Relaxed structures from a DFT study of these cases:
- a 2-atom Mo cluster on Ru(0001)
- a single Mo adatom on Ru(0001)
- a 3-atom Mo cluster on Ru(0001)
- a 4-atom Mo cluster on Ru(0001)
- a 5-atom Mo cluster on Ru(0001)
- a 6-atom Mo cluster on Ru(0001)

They can include metastable forms and reference structures, such as a clean host or a free molecule. Learned potentials proposed many of the starting structures, and made any amorphous part.

A slab (Mo6Ru64), relaxed in r2SCAN+rVV10 with the first 32 atoms held:
70
Lattice="10.7864 0 0 5.3932 9.3413 0 0 0 24.9" pbc="T T F"
Ru 0 0 2
Ru 2.697 0 2
Ru 5.393 0 2
Ru 8.09 0 2
Ru 1.348 2.335 2
Ru 4.045 2.335 2
Ru 6.742 2.335 2
Ru 9.438 2.335 2
Ru 2.697 4.671 2
Ru 5.393 4.671 2
Ru 8.09 4.671 2
Ru 10.786 4.671 2
Ru 4.045 7.006 2
Ru 6.742 7.006 2
Ru 9.438 7.006 2
Ru 12.135 7.006 2
Ru 2.697 1.557 4.127
Ru 5.393 1.557 4.127
Ru 8.09 1.557 4.127
Ru 10.786 1.557 4.127
Ru 4.045 3.892 4.127
Ru 6.742 3.892 4.127
Ru 9.438 3.892 4.127
Ru 12.135 3.892 4.127
Ru 5.393 6.228 4.127
Ru 8.09 6.228 4.127
Ru 10.786 6.228 4.127
Ru 13.483 6.228 4.127
Ru 6.742 8.563 4.127
Ru 9.438 8.563 4.127
Ru 12.135 8.563 4.127
Ru 14.831 8.563 4.127
Ru 5.395 0.009 6.223
Ru 6.741 2.344 6.231
Ru 9.44 2.334 6.234
Ru 12.137 2.341 6.222
Ru 4.046 2.353 6.235
Ru 8.082 4.678 6.242
Ru 10.786 4.662 6.235
Ru 9.436 6.988 6.235
Ru 12.145 6.99 6.232
Ru 5.395 9.34 6.228
Ru 8.076 9.331 6.229
Ru 13.491 9.332 6.22
Ru 2.698 4.673 6.251
Ru 5.396 4.662 6.256
Ru 4.051 7.008 6.254
Ru 6.729 7.012 6.259
Ru 2.772 1.496 8.296
Ru 5.383 1.565 8.3
Ru 4.046 3.888 8.322
Ru 6.759 3.867 8.318
Ru 5.398 6.2 8.31
Ru 8.09 6.245 8.318
Ru 13.485 6.238 8.341
Ru 12.061 8.518 8.335
Ru 9.441 8.551 8.289
Ru 8.042 1.532 8.367
Ru 10.775 1.56 8.43
Ru 9.358 3.918 8.425
Ru 12.205 3.905 8.427
Ru 10.787 6.288 8.381
Ru 14.888 8.509 8.434
Ru 6.761 8.564 8.376
Mo 1.615 2.231 10.332
Mo 10.813 4.624 10.253
Mo 13.506 9.126 10.267
Mo 9.209 2.261 10.439
Mo 10.601 0.198 10.578
Mo 10.935 2.659 12.045

A slab (Mo6Ru64), relaxed in RPBE with the first 32 atoms held:
70
Lattice="10.9376 0 0 5.4688 9.4723 0 0 0 25.2491" pbc="T T F"
Ru 0 0 2.028
Ru 2.735 0 2.028
Ru 5.469 0 2.028
Ru 8.203 0 2.028
Ru 1.367 2.368 2.028
Ru 4.102 2.368 2.028
Ru 6.837 2.368 2.028
Ru 9.57 2.368 2.028
Ru 2.735 4.737 2.028
Ru 5.469 4.737 2.028
Ru 8.203 4.737 2.028
Ru 10.937 4.737 2.028
Ru 4.102 7.104 2.028
Ru 6.836 7.104 2.028
Ru 9.57 7.104 2.028
Ru 12.305 7.104 2.028
Ru 2.735 1.579 4.185
Ru 5.469 1.579 4.185
Ru 8.203 1.579 4.185
Ru 10.937 1.579 4.185
Ru 4.102 3.947 4.185
Ru 6.836 3.947 4.185
Ru 9.57 3.947 4.185
Ru 12.305 3.947 4.185
Ru 5.469 6.315 4.185
Ru 8.203 6.315 4.185
Ru 10.937 6.315 4.185
Ru 13.672 6.315 4.185
Ru 6.837 8.683 4.185
Ru 9.57 8.683 4.185
Ru 12.305 8.683 4.185
Ru 15.039 8.683 4.185
Ru 5.471 0.007 6.328
Ru 8.205 -0.001 6.345
Ru 4.116 2.36 6.316
Ru 6.831 2.363 6.328
Ru 9.57 2.358 6.317
Ru 12.279 2.372 6.318
Ru 5.468 4.744 6.311
Ru 8.202 4.741 6.298
Ru 10.939 4.735 6.327
Ru 13.656 4.757 6.318
Ru 4.109 7.111 6.339
Ru 6.843 7.1 6.326
Ru 9.566 7.104 6.298
Ru 12.314 7.109 6.317
Ru 5.467 9.463 6.339
Ru 8.197 9.469 6.311
Ru 8.205 1.576 8.417
Ru 10.925 1.58 8.431
Ru 2.721 1.667 8.439
Ru 4.019 3.915 8.439
Ru 13.666 6.325 8.431
Ru 12.309 8.683 8.417
Ru 15.044 8.681 8.432
Ru 5.458 1.585 8.451
Ru 6.851 3.901 8.504
Ru 9.491 3.861 8.499
Ru 12.338 3.928 8.509
Ru 10.972 6.427 8.499
Ru 9.618 8.693 8.503
Ru 8.212 6.31 8.566
Ru 5.453 6.353 8.568
Ru 6.795 8.678 8.568
Mo 10.725 4.859 10.272
Mo 2.838 0.037 10.392
Mo 5.488 4.629 10.392
Mo 7.931 4.756 10.722
Mo 6.962 7.032 10.677
Mo 9.417 7.331 10.722

A slab (Mo6Ru64), relaxed in PBEsol with the first 32 atoms held:
70
Lattice="10.7644 0 0 5.3822 9.3222 0 0 0 24.8492" pbc="T T F"
Ru 0 0 1.996
Ru 2.692 0 1.996
Ru 5.382 0 1.996
Ru 8.073 0 1.996
Ru 1.345 2.33 1.996
Ru 4.037 2.33 1.996
Ru 6.728 2.33 1.996
Ru 9.419 2.33 1.996
Ru 2.692 4.662 1.996
Ru 5.382 4.662 1.996
Ru 8.073 4.662 1.996
Ru 10.764 4.662 1.996
Ru 4.037 6.992 1.996
Ru 6.728 6.992 1.996
Ru 9.419 6.992 1.996
Ru 12.11 6.992 1.996
Ru 2.692 1.554 4.119
Ru 5.382 1.554 4.119
Ru 8.073 1.554 4.119
Ru 10.764 1.554 4.119
Ru 4.037 3.884 4.119
Ru 6.728 3.884 4.119
Ru 9.419 3.884 4.119
Ru 12.11 3.884 4.119
Ru 5.382 6.215 4.119
Ru 8.073 6.215 4.119
Ru 10.764 6.215 4.119
Ru 13.456 6.215 4.119
Ru 6.728 8.546 4.119
Ru 9.419 8.546 4.119
Ru 12.11 8.546 4.119
Ru 14.801 8.546 4.119
Ru 5.385 0.008 6.23
Ru 8.075 -0.001 6.247
Ru 4.049 2.324 6.22
Ru 6.722 2.325 6.23
Ru 9.42 2.32 6.22
Ru 12.086 2.335 6.223
Ru 5.38 4.668 6.214
Ru 8.072 4.666 6.201
Ru 10.767 4.66 6.231
Ru 13.44 4.68 6.223
Ru 4.042 6.997 6.241
Ru 6.734 6.988 6.227
Ru 9.414 6.991 6.201
Ru 12.12 6.996 6.22
Ru 5.381 9.315 6.241
Ru 8.067 9.321 6.215
Ru 8.074 1.548 8.292
Ru 2.676 1.636 8.315
Ru 5.373 1.559 8.328
Ru 10.752 1.555 8.307
Ru 3.958 3.856 8.315
Ru 13.449 6.225 8.307
Ru 12.115 8.547 8.292
Ru 14.803 8.544 8.306
Ru 6.744 3.84 8.361
Ru 9.345 3.803 8.359
Ru 12.136 3.869 8.377
Ru 8.084 6.209 8.422
Ru 5.367 6.253 8.425
Ru 10.798 6.32 8.359
Ru 6.688 8.54 8.425
Ru 9.465 8.554 8.361
Mo 10.532 4.795 10.141
Mo 2.796 0.038 10.231
Mo 5.403 4.553 10.232
Mo 7.832 4.669 10.547
Mo 6.843 6.925 10.498
Mo 9.29 7.198 10.547

A slab (Mo6Ru64), relaxed in RPBE with the first 32 atoms held:
70
Lattice="10.9376 0 0 5.4688 9.4723 0 0 0 25.2491" pbc="T T F"
Ru 0 0 2.028
Ru 2.735 0 2.028
Ru 5.469 0 2.028
Ru 8.203 0 2.028
Ru 1.367 2.368 2.028
Ru 4.102 2.368 2.028
Ru 6.837 2.368 2.028
Ru 9.57 2.368 2.028
Ru 2.735 4.737 2.028
Ru 5.469 4.737 2.028
Ru 8.203 4.737 2.028
Ru 10.937 4.737 2.028
Ru 4.102 7.104 2.028
Ru 6.836 7.104 2.028
Ru 9.57 7.104 2.028
Ru 12.305 7.104 2.028
Ru 2.735 1.579 4.185
Ru 5.469 1.579 4.185
Ru 8.203 1.579 4.185
Ru 10.937 1.579 4.185
Ru 4.102 3.947 4.185
Ru 6.836 3.947 4.185
Ru 9.57 3.947 4.185
Ru 12.305 3.947 4.185
Ru 5.469 6.315 4.185
Ru 8.203 6.315 4.185
Ru 10.937 6.315 4.185
Ru 13.672 6.315 4.185
Ru 6.837 8.683 4.185
Ru 9.57 8.683 4.185
Ru 12.305 8.683 4.185
Ru 15.039 8.683 4.185
Ru 2.724 0.008 6.327
Ru 5.479 0.006 6.306
Ru 10.934 0.005 6.303
Ru 1.375 2.372 6.321
Ru 4.109 2.38 6.343
Ru 6.829 2.362 6.316
Ru 9.561 2.363 6.315
Ru 5.457 4.734 6.327
Ru 8.205 4.731 6.303
Ru 10.945 4.741 6.321
Ru 13.667 4.734 6.349
Ru 6.827 7.099 6.331
Ru 9.572 7.091 6.327
Ru 12.319 7.104 6.343
Ru 15.031 7.095 6.328
Ru 13.663 9.47 6.316
Ru 2.756 1.581 8.427
Ru 4.112 3.948 8.432
Ru 12.282 3.934 8.425
Ru 5.465 6.313 8.436
Ru 10.95 6.333 8.427
Ru 13.678 6.324 8.432
Ru 9.562 8.678 8.406
Ru 5.423 1.545 8.474
Ru 10.973 1.602 8.514
Ru 6.8 3.974 8.49
Ru 9.608 3.966 8.514
Ru 8.197 6.391 8.491
Ru 6.898 8.64 8.491
Ru 15.045 8.638 8.49
Ru 12.252 8.66 8.474
Ru 8.206 1.581 8.591
Mo 10.852 0.033 10.419
Mo 8.189 4.646 10.419
Mo 6.768 2.462 10.563
Mo 13.719 9.367 10.563
Mo 9.599 2.385 10.665
Mo 8.217 1.587 12.371

A slab (Mo6Ru64), relaxed in PBEsol with the first 32 atoms held:
70
Lattice="10.7644 0 0 5.3822 9.3222 0 0 0 24.8492" pbc="T T F"
Ru 0 0 1.996
Ru 2.692 0 1.996
Ru 5.382 0 1.996
Ru 8.073 0 1.996
Ru 1.345 2.33 1.996
Ru 4.037 2.33 1.996
Ru 6.728 2.33 1.996
Ru 9.419 2.33 1.996
Ru 2.692 4.662 1.996
Ru 5.382 4.662 1.996
Ru 8.073 4.662 1.996
Ru 10.764 4.662 1.996
Ru 4.037 6.992 1.996
Ru 6.728 6.992 1.996
Ru 9.419 6.992 1.996
Ru 12.11 6.992 1.996
Ru 2.692 1.554 4.119
Ru 5.382 1.554 4.119
Ru 8.073 1.554 4.119
Ru 10.764 1.554 4.119
Ru 4.037 3.884 4.119
Ru 6.728 3.884 4.119
Ru 9.419 3.884 4.119
Ru 12.11 3.884 4.119
Ru 5.382 6.215 4.119
Ru 8.073 6.215 4.119
Ru 10.764 6.215 4.119
Ru 13.456 6.215 4.119
Ru 6.728 8.546 4.119
Ru 9.419 8.546 4.119
Ru 12.11 8.546 4.119
Ru 14.801 8.546 4.119
Ru 2.682 0.008 6.23
Ru 5.39 0.005 6.211
Ru 10.761 0.003 6.207
Ru 1.354 2.335 6.222
Ru 4.042 2.342 6.244
Ru 6.722 2.325 6.218
Ru 9.409 2.325 6.216
Ru 5.37 4.66 6.229
Ru 8.074 4.657 6.208
Ru 10.772 4.667 6.222
Ru 13.451 4.659 6.25
Ru 6.718 6.986 6.234
Ru 9.421 6.98 6.23
Ru 12.122 6.991 6.244
Ru 14.794 6.981 6.23
Ru 13.448 9.32 6.218
Ru 5.338 1.519 8.34
Ru 2.709 1.556 8.304
Ru 4.045 3.885 8.306
Ru 12.091 3.873 8.3
Ru 5.379 6.213 8.314
Ru 10.775 6.23 8.304
Ru 13.46 6.222 8.306
Ru 9.41 8.54 8.283
Ru 12.057 8.524 8.34
Ru 8.076 1.556 8.445
Ru 10.799 1.575 8.37
Ru 6.693 3.91 8.353
Ru 9.455 3.904 8.37
Ru 8.068 6.286 8.359
Ru 6.786 8.506 8.359
Ru 14.806 8.503 8.353
Mo 10.689 0.031 10.262
Mo 8.062 4.58 10.262
Mo 6.65 2.419 10.396
Mo 13.493 9.211 10.396
Mo 9.458 2.353 10.488
Mo 8.085 1.56 12.165
